Relaxed structures from a DFT study of interstitial H at the perfect basal screw dislocation in AlN (P63mc)

They can include metastable forms and reference structures, such as a clean host or a free molecule. Learned potentials proposed many of the starting structures, and made any amorphous part.

The defect in the perfect supercell (Al288HN288, net moment 1 μB), relaxed in r2SCAN:
577
Lattice="16.144 -14.9349 0 16.144 14.9349 0 0 0 12.4276" pbc="T T T"
N 28.702 -3.093 -0.001
Al 3.579 -2.509 0.014
N 14.352 9.352 -0.001
Al 12.558 9.941 -0.001
Al 14.353 12.43 0
N 15.243 -13.045 1.552
Al 17.038 -12.457 1.552
N 11.66 -10.561 1.552
N 17.04 -10.558 1.552
Al 15.246 -9.97 1.552
Al 20.63 -9.97 1.552
N 9.866 -8.073 1.552
N 15.247 -8.071 1.552
N 20.629 -8.071 1.552
Al 11.66 -7.482 1.552
Al 17.041 -7.482 1.552
Al 22.423 -7.482 1.552
N 6.285 -5.592 1.552
N 11.661 -5.583 1.552
N 17.041 -5.582 1.552
N 22.423 -5.582 1.552
Al 9.867 -4.994 1.552
Al 15.248 -4.993 1.552
Al 20.629 -4.993 1.552
Al 26.011 -4.993 1.552
N 4.515 -3.121 1.552
N 9.868 -3.094 1.552
N 15.248 -3.094 1.552
N 20.629 -3.094 1.552
N 26.011 -3.093 1.552
Al 6.29 -2.507 1.552
Al 11.661 -2.505 1.552
Al 17.042 -2.505 1.552
Al 22.423 -2.505 1.552
Al 27.805 -2.505 1.552
H 2.692 -1.719 1.551
N 0.882 -0.583 1.552
N 6.28 -0.605 1.552
N 11.661 -0.605 1.552
N 17.041 -0.605 1.552
N 22.423 -0.605 1.552
N 27.803 -0.604 1.552
Al 4.493 -0.002 1.552
Al 9.867 -0.015 1.552
Al 15.248 -0.016 1.552
Al 20.629 -0.016 1.552
Al 26.009 -0.016 1.552
Al 31.376 -0.009 1.552
N 4.487 1.893 1.552
N 9.867 1.885 1.552
N 15.248 1.883 1.552
N 20.629 1.884 1.552
N 26.01 1.884 1.552
Al 6.282 2.478 1.552
Al 11.661 2.474 1.552
Al 17.041 2.472 1.552
Al 22.423 2.473 1.552
Al 27.803 2.474 1.552
N 6.28 4.377 1.552
N 11.66 4.373 1.552
N 17.041 4.372 1.552
N 22.424 4.372 1.552
Al 9.867 4.963 1.552
Al 15.247 4.961 1.552
Al 20.629 4.96 1.552
Al 26.01 4.963 1.552
N 9.867 6.863 1.552
N 15.246 6.86 1.552
N 20.63 6.859 1.552
Al 17.04 7.446 1.552
Al 22.425 7.446 1.552
Al 11.661 7.452 1.552
N 17.041 9.344 1.552
N 11.661 9.352 1.552
Al 15.251 9.943 1.552
Al 20.634 9.924 1.552
N 15.255 11.844 1.552
Al 17.06 12.427 1.552
N 17.937 -13.041 3.107
Al 14.348 -12.458 3.107
N 14.35 -10.559 3.106
N 19.732 -10.558 3.106
Al 12.556 -9.971 3.106
Al 17.938 -9.97 3.106
N 12.557 -8.071 3.106
N 17.938 -8.071 3.106
N 23.32 -8.07 3.106
Al 8.97 -7.483 3.106
Al 14.35 -7.482 3.106
Al 19.732 -7.482 3.106
N 8.971 -5.584 3.106
N 14.351 -5.582 3.106
N 19.732 -5.582 3.106
N 25.114 -5.582 3.105
Al 7.177 -4.995 3.106
Al 12.557 -4.994 3.106
Al 17.938 -4.993 3.106
Al 23.32 -4.993 3.105
N 7.181 -3.095 3.107
N 12.557 -3.094 3.106
N 17.938 -3.094 3.106
N 23.32 -3.094 3.105
N 28.702 -3.093 3.105
Al 3.579 -2.508 3.09
Al 8.973 -2.505 3.107
Al 14.351 -2.505 3.106
Al 19.732 -2.505 3.106
Al 25.114 -2.505 3.105
N 3.596 -0.584 3.119
N 8.971 -0.604 3.106
N 14.351 -0.605 3.106
N 19.732 -0.605 3.106
N 25.113 -0.605 3.106
N 30.491 -0.604 3.107
Al 1.79 -0.001 3.112
Al 7.178 -0.015 3.106
Al 12.557 -0.016 3.106
Al 17.938 -0.016 3.106
Al 23.319 -0.016 3.106
Al 28.698 -0.015 3.107
N 7.176 1.886 3.106
N 12.557 1.884 3.106
N 17.938 1.883 3.106
N 23.32 1.884 3.106
N 28.7 1.885 3.106
Al 3.589 2.478 3.108
Al 8.971 2.474 3.106
Al 14.351 2.473 3.106
Al 19.732 2.472 3.106
Al 25.113 2.473 3.106
N 8.97 4.374 3.106
N 14.35 4.372 3.106
N 19.732 4.372 3.106
N 25.114 4.373 3.106
Al 7.177 4.965 3.106
Al 12.557 4.963 3.106
Al 17.938 4.96 3.106
Al 23.32 4.961 3.106
N 12.557 6.863 3.106
N 17.938 6.859 3.106
N 23.321 6.86 3.107
Al 19.732 7.446 3.106
Al 8.97 7.453 3.106
Al 14.351 7.451 3.105
N 19.732 9.344 3.106
N 14.352 9.352 3.105
Al 12.558 9.941 3.105
Al 17.936 9.925 3.11
N 17.924 11.814 3.131
Al 14.353 12.43 3.104
N 15.247 -13.049 4.659
Al 17.04 -12.456 4.661
N 11.66 -10.561 4.659
N 17.041 -10.558 4.66
Al 15.247 -9.97 4.66
Al 20.63 -9.97 4.66
N 9.866 -8.072 4.659
N 15.247 -8.07 4.659
N 20.629 -8.07 4.659
Al 11.66 -7.483 4.659
Al 17.041 -7.482 4.659
Al 22.423 -7.482 4.659
N 6.278 -5.583 4.658
N 11.66 -5.583 4.659
N 17.041 -5.582 4.659
N 22.423 -5.582 4.659
Al 9.867 -4.994 4.659
Al 15.248 -4.993 4.659
Al 20.629 -4.993 4.659
Al 26.011 -4.994 4.659
N 4.482 -3.091 4.653
N 9.868 -3.094 4.66
N 15.248 -3.094 4.659
N 20.629 -3.094 4.659
N 26.01 -3.094 4.659
Al 6.277 -2.505 4.657
Al 11.661 -2.505 4.659
Al 17.041 -2.505 4.659
Al 22.423 -2.505 4.659
Al 27.804 -2.505 4.659
N 0.896 -0.604 4.66
N 6.282 -0.604 4.661
N 11.661 -0.605 4.659
N 17.041 -0.605 4.659
N 22.423 -0.605 4.659
N 27.803 -0.605 4.66
Al 4.493 -0.009 4.671
Al 9.867 -0.015 4.659
Al 15.248 -0.016 4.659
Al 20.629 -0.016 4.659
Al 26.009 -0.016 4.659
Al 31.39 -0.015 4.659
N 4.487 1.89 4.662
N 9.867 1.885 4.659
N 15.248 1.883 4.659
N 20.629 1.883 4.659
N 26.01 1.884 4.659
Al 6.281 2.477 4.66
Al 11.661 2.474 4.659
Al 17.041 2.472 4.659
Al 22.423 2.472 4.659
Al 27.803 2.474 4.659
N 6.28 4.376 4.659
N 11.66 4.373 4.659
N 17.041 4.372 4.66
N 22.423 4.372 4.659
Al 9.867 4.963 4.659
Al 15.247 4.961 4.659
Al 20.629 4.961 4.66
Al 26.01 4.963 4.659
N 9.867 6.863 4.659
N 15.246 6.86 4.659
N 20.63 6.86 4.66
Al 17.04 7.446 4.661
Al 11.66 7.452 4.659
Al 22.422 7.452 4.659
N 17.038 9.343 4.664
N 11.66 9.352 4.659
Al 15.247 9.94 4.66
Al 20.628 9.943 4.657
N 15.243 11.84 4.662
Al 17.036 12.428 4.667
N 17.938 -13.049 6.213
Al 14.35 -12.46 6.213
N 14.35 -10.56 6.213
N 19.732 -10.558 6.213
Al 12.556 -9.971 6.213
Al 17.938 -9.969 6.213
N 12.557 -8.072 6.213
N 17.938 -8.07 6.213
N 23.32 -8.071 6.213
Al 8.969 -7.483 6.212
Al 14.35 -7.482 6.213
Al 19.732 -7.481 6.213
N 8.969 -5.583 6.212
N 14.351 -5.582 6.213
N 19.732 -5.582 6.213
N 25.113 -5.583 6.212
Al 7.175 -4.994 6.212
Al 12.557 -4.994 6.213
Al 17.938 -4.993 6.212
Al 23.32 -4.993 6.212
N 7.175 -3.093 6.212
N 12.557 -3.094 6.213
N 17.939 -3.094 6.212
N 23.32 -3.094 6.212
N 28.699 -3.094 6.213
Al 3.587 -2.505 6.21
Al 8.969 -2.505 6.212
Al 14.351 -2.505 6.213
Al 19.732 -2.505 6.212
Al 25.113 -2.505 6.212
N 3.588 -0.604 6.215
N 8.971 -0.605 6.213
N 14.351 -0.605 6.212
N 19.732 -0.605 6.212
N 25.113 -0.605 6.213
N 30.493 -0.604 6.213
Al 1.794 -0.014 6.213
Al 7.179 -0.015 6.214
Al 12.557 -0.016 6.212
Al 17.938 -0.016 6.213
Al 23.319 -0.016 6.213
Al 28.7 -0.015 6.213
N 7.177 1.885 6.213
N 12.557 1.884 6.212
N 17.938 1.883 6.213
N 23.319 1.884 6.213
N 28.7 1.885 6.213
Al 3.588 2.477 6.214
Al 8.971 2.474 6.213
Al 14.351 2.473 6.213
Al 19.732 2.472 6.213
Al 25.113 2.474 6.213
N 8.97 4.374 6.213
N 14.35 4.372 6.213
N 19.732 4.372 6.213
N 25.113 4.373 6.213
Al 7.177 4.964 6.213
Al 12.557 4.963 6.213
Al 17.939 4.961 6.213
Al 23.319 4.963 6.213
N 12.556 6.862 6.213
N 17.939 6.86 6.214
N 23.319 6.863 6.213
Al 8.97 7.453 6.212
Al 14.35 7.451 6.213
Al 19.732 7.451 6.212
N 14.349 9.351 6.213
N 19.732 9.352 6.212
Al 12.556 9.941 6.213
Al 17.937 9.939 6.213
N 17.937 11.84 6.216
Al 14.348 12.43 6.214
N 15.247 -13.049 7.766
Al 17.041 -12.46 7.766
N 11.66 -10.561 7.766
N 17.041 -10.56 7.766
Al 15.247 -9.971 7.766
Al 20.63 -9.97 7.766
N 9.866 -8.072 7.766
N 15.248 -8.071 7.766
N 20.629 -8.07 7.766
Al 11.659 -7.482 7.766
Al 17.041 -7.481 7.766
Al 22.423 -7.482 7.766
N 6.278 -5.583 7.766
N 11.66 -5.583 7.766
N 17.041 -5.582 7.766
N 22.423 -5.582 7.766
Al 9.866 -4.994 7.766
Al 15.248 -4.993 7.766
Al 20.629 -4.993 7.766
Al 26.01 -4.994 7.766
N 4.484 -3.093 7.766
N 9.866 -3.094 7.766
N 15.248 -3.094 7.766
N 20.629 -3.094 7.766
N 26.009 -3.094 7.766
Al 6.278 -2.505 7.766
Al 11.66 -2.505 7.766
Al 17.042 -2.505 7.766
Al 22.423 -2.505 7.766
Al 27.802 -2.504 7.766
N 0.896 -0.604 7.766
N 6.279 -0.604 7.766
N 11.661 -0.605 7.766
N 17.041 -0.605 7.766
N 22.423 -0.605 7.766
N 27.803 -0.604 7.766
Al 4.486 -0.015 7.766
Al 9.868 -0.015 7.766
Al 15.248 -0.016 7.766
Al 20.629 -0.016 7.766
Al 26.009 -0.015 7.766
Al 31.391 -0.015 7.766
N 4.485 1.886 7.766
N 9.867 1.885 7.766
N 15.248 1.883 7.766
N 20.629 1.883 7.766
N 26.01 1.884 7.766
Al 6.279 2.475 7.766
Al 11.661 2.474 7.766
Al 17.041 2.472 7.766
Al 22.422 2.473 7.766
Al 27.803 2.474 7.766
N 6.279 4.375 7.766
N 11.66 4.373 7.766
N 17.041 4.372 7.766
N 22.423 4.373 7.766
Al 9.867 4.963 7.766
Al 15.248 4.962 7.766
Al 20.629 4.962 7.766
Al 26.01 4.963 7.766
N 9.866 6.863 7.766
N 15.247 6.861 7.766
N 20.629 6.862 7.766
Al 11.66 7.452 7.766
Al 17.041 7.45 7.766
Al 22.422 7.452 7.766
N 11.659 9.352 7.766
N 17.041 9.35 7.766
Al 15.247 9.94 7.766
Al 20.628 9.941 7.766
N 15.246 11.841 7.766
Al 17.04 12.43 7.766
N 17.938 -13.049 9.319
Al 14.35 -12.46 9.319
N 14.35 -10.56 9.319
N 19.732 -10.559 9.319
Al 12.556 -9.971 9.319
Al 17.938 -9.969 9.319
N 12.557 -8.072 9.319
N 17.938 -8.07 9.319
N 23.32 -8.071 9.319
Al 8.969 -7.483 9.319
Al 14.35 -7.482 9.319
Al 19.732 -7.481 9.319
N 8.969 -5.583 9.319
N 14.351 -5.582 9.319
N 19.732 -5.582 9.319
N 25.113 -5.583 9.319
Al 7.175 -4.994 9.32
Al 12.557 -4.994 9.319
Al 17.938 -4.993 9.319
Al 23.32 -4.993 9.319
N 7.175 -3.093 9.32
N 12.557 -3.094 9.319
N 17.939 -3.094 9.319
N 23.32 -3.094 9.319
N 28.699 -3.094 9.319
Al 3.587 -2.505 9.322
Al 8.969 -2.505 9.319
Al 14.351 -2.505 9.319
Al 19.732 -2.505 9.319
Al 25.113 -2.505 9.319
N 3.588 -0.604 9.317
N 8.971 -0.605 9.319
N 14.351 -0.605 9.319
N 19.732 -0.605 9.319
N 25.113 -0.605 9.319
N 30.493 -0.604 9.319
Al 1.794 -0.014 9.318
Al 7.179 -0.015 9.318
Al 12.557 -0.016 9.319
Al 17.938 -0.016 9.319
Al 23.319 -0.016 9.319
Al 28.7 -0.015 9.319
N 7.177 1.885 9.319
N 12.557 1.884 9.319
N 17.938 1.883 9.319
N 23.319 1.884 9.319
N 28.7 1.885 9.319
Al 3.588 2.477 9.318
Al 8.971 2.474 9.319
Al 14.351 2.473 9.319
Al 19.732 2.472 9.319
Al 25.113 2.474 9.319
N 8.97 4.374 9.319
N 14.35 4.372 9.319
N 19.732 4.372 9.319
N 25.113 4.373 9.319
Al 7.177 4.964 9.319
Al 12.557 4.963 9.319
Al 17.939 4.96 9.319
Al 23.319 4.963 9.319
N 12.556 6.862 9.319
N 17.939 6.859 9.318
N 23.319 6.863 9.319
Al 8.97 7.453 9.319
Al 14.35 7.451 9.319
Al 19.732 7.451 9.319
N 14.349 9.351 9.319
N 19.732 9.352 9.32
Al 12.556 9.941 9.319
Al 17.937 9.939 9.319
N 17.937 11.84 9.316
Al 14.348 12.43 9.318
N 15.247 -13.049 10.873
Al 17.04 -12.456 10.871
N 11.66 -10.561 10.873
N 17.041 -10.558 10.872
Al 15.247 -9.97 10.872
Al 20.63 -9.97 10.872
N 9.866 -8.072 10.872
N 15.247 -8.07 10.873
N 20.629 -8.071 10.873
Al 11.66 -7.483 10.873
Al 17.041 -7.482 10.873
Al 22.423 -7.482 10.873
N 6.278 -5.583 10.873
N 11.66 -5.583 10.873
N 17.041 -5.582 10.873
N 22.423 -5.582 10.873
Al 9.867 -4.994 10.873
Al 15.248 -4.993 10.873
Al 20.629 -4.993 10.873
Al 26.011 -4.994 10.873
N 4.482 -3.091 10.878
N 9.868 -3.094 10.872
N 15.248 -3.094 10.873
N 20.629 -3.094 10.873
N 26.01 -3.094 10.873
Al 6.277 -2.505 10.875
Al 11.661 -2.505 10.872
Al 17.042 -2.505 10.873
Al 22.423 -2.505 10.873
Al 27.804 -2.505 10.873
N 0.896 -0.604 10.872
N 6.282 -0.604 10.871
N 11.661 -0.605 10.873
N 17.041 -0.605 10.873
N 22.423 -0.605 10.873
N 27.803 -0.605 10.872
Al 4.493 -0.009 10.861
Al 9.867 -0.015 10.873
Al 15.248 -0.016 10.873
Al 20.629 -0.016 10.873
Al 26.009 -0.016 10.872
Al 31.39 -0.015 10.872
N 4.487 1.89 10.87
N 9.867 1.885 10.873
N 15.248 1.883 10.873
N 20.629 1.883 10.873
N 26.01 1.884 10.873
Al 6.281 2.477 10.872
Al 11.661 2.474 10.873
Al 17.041 2.472 10.873
Al 22.423 2.472 10.873
Al 27.803 2.474 10.872
N 6.28 4.376 10.873
N 11.66 4.373 10.873
N 17.041 4.372 10.872
N 22.423 4.372 10.872
Al 9.867 4.963 10.873
Al 15.247 4.961 10.873
Al 20.629 4.961 10.872
Al 26.01 4.963 10.873
N 9.867 6.863 10.873
N 15.246 6.86 10.873
N 20.63 6.86 10.872
Al 17.04 7.446 10.87
Al 11.66 7.452 10.873
Al 22.422 7.452 10.873
N 17.038 9.343 10.868
N 11.66 9.352 10.873
Al 15.247 9.94 10.872
Al 20.628 9.943 10.875
N 15.243 11.84 10.87
Al 17.036 12.428 10.865
N 17.937 -13.042 12.425
Al 14.348 -12.458 12.425
N 14.35 -10.559 12.426
N 19.732 -10.558 12.426
Al 12.556 -9.971 12.426
Al 17.938 -9.97 12.426
N 12.557 -8.071 12.426
N 17.938 -8.071 12.426
N 23.32 -8.071 12.426
Al 8.97 -7.483 12.426
Al 14.35 -7.482 12.426
Al 19.732 -7.482 12.426
N 8.971 -5.584 12.426
N 14.351 -5.582 12.426
N 19.732 -5.582 12.426
N 25.114 -5.582 12.426
Al 7.177 -4.995 12.426
Al 12.557 -4.994 12.426
Al 17.938 -4.993 12.426
Al 23.32 -4.993 12.426
N 7.181 -3.095 12.424
N 12.557 -3.094 12.426
N 17.938 -3.094 12.426
N 23.32 -3.094 12.426
Al 8.973 -2.505 12.425
Al 14.351 -2.505 12.426
Al 19.732 -2.505 12.426
Al 25.114 -2.505 12.426
N 3.595 -0.584 12.414
N 8.971 -0.604 12.426
N 14.351 -0.605 12.426
N 19.732 -0.605 12.426
N 25.113 -0.605 12.426
N 30.491 -0.604 12.425
Al 1.79 -0.002 12.42
Al 7.178 -0.015 12.425
Al 12.557 -0.016 12.426
Al 17.938 -0.016 12.426
Al 23.319 -0.016 12.426
Al 28.698 -0.015 12.425
N 7.176 1.886 12.426
N 12.557 1.884 12.426
N 17.938 1.883 12.426
N 23.32 1.884 12.426
N 28.7 1.885 12.426
Al 3.589 2.478 12.424
Al 8.971 2.474 12.426
Al 14.351 2.472 12.426
Al 19.732 2.472 12.426
Al 25.113 2.473 12.426
N 8.97 4.374 12.426
N 14.35 4.372 12.426
N 19.732 4.372 12.426
N 25.114 4.373 12.426
Al 7.177 4.965 12.426
Al 12.557 4.963 12.426
Al 17.938 4.96 12.426
Al 23.32 4.961 12.426
N 12.557 6.862 12.426
N 17.938 6.859 12.425
N 23.321 6.86 12.425
Al 19.733 7.446 12.425
Al 8.97 7.453 12.426
Al 14.351 7.451 12.426
N 19.732 9.344 12.426
Al 17.936 9.924 12.422
N 17.924 11.814 12.401
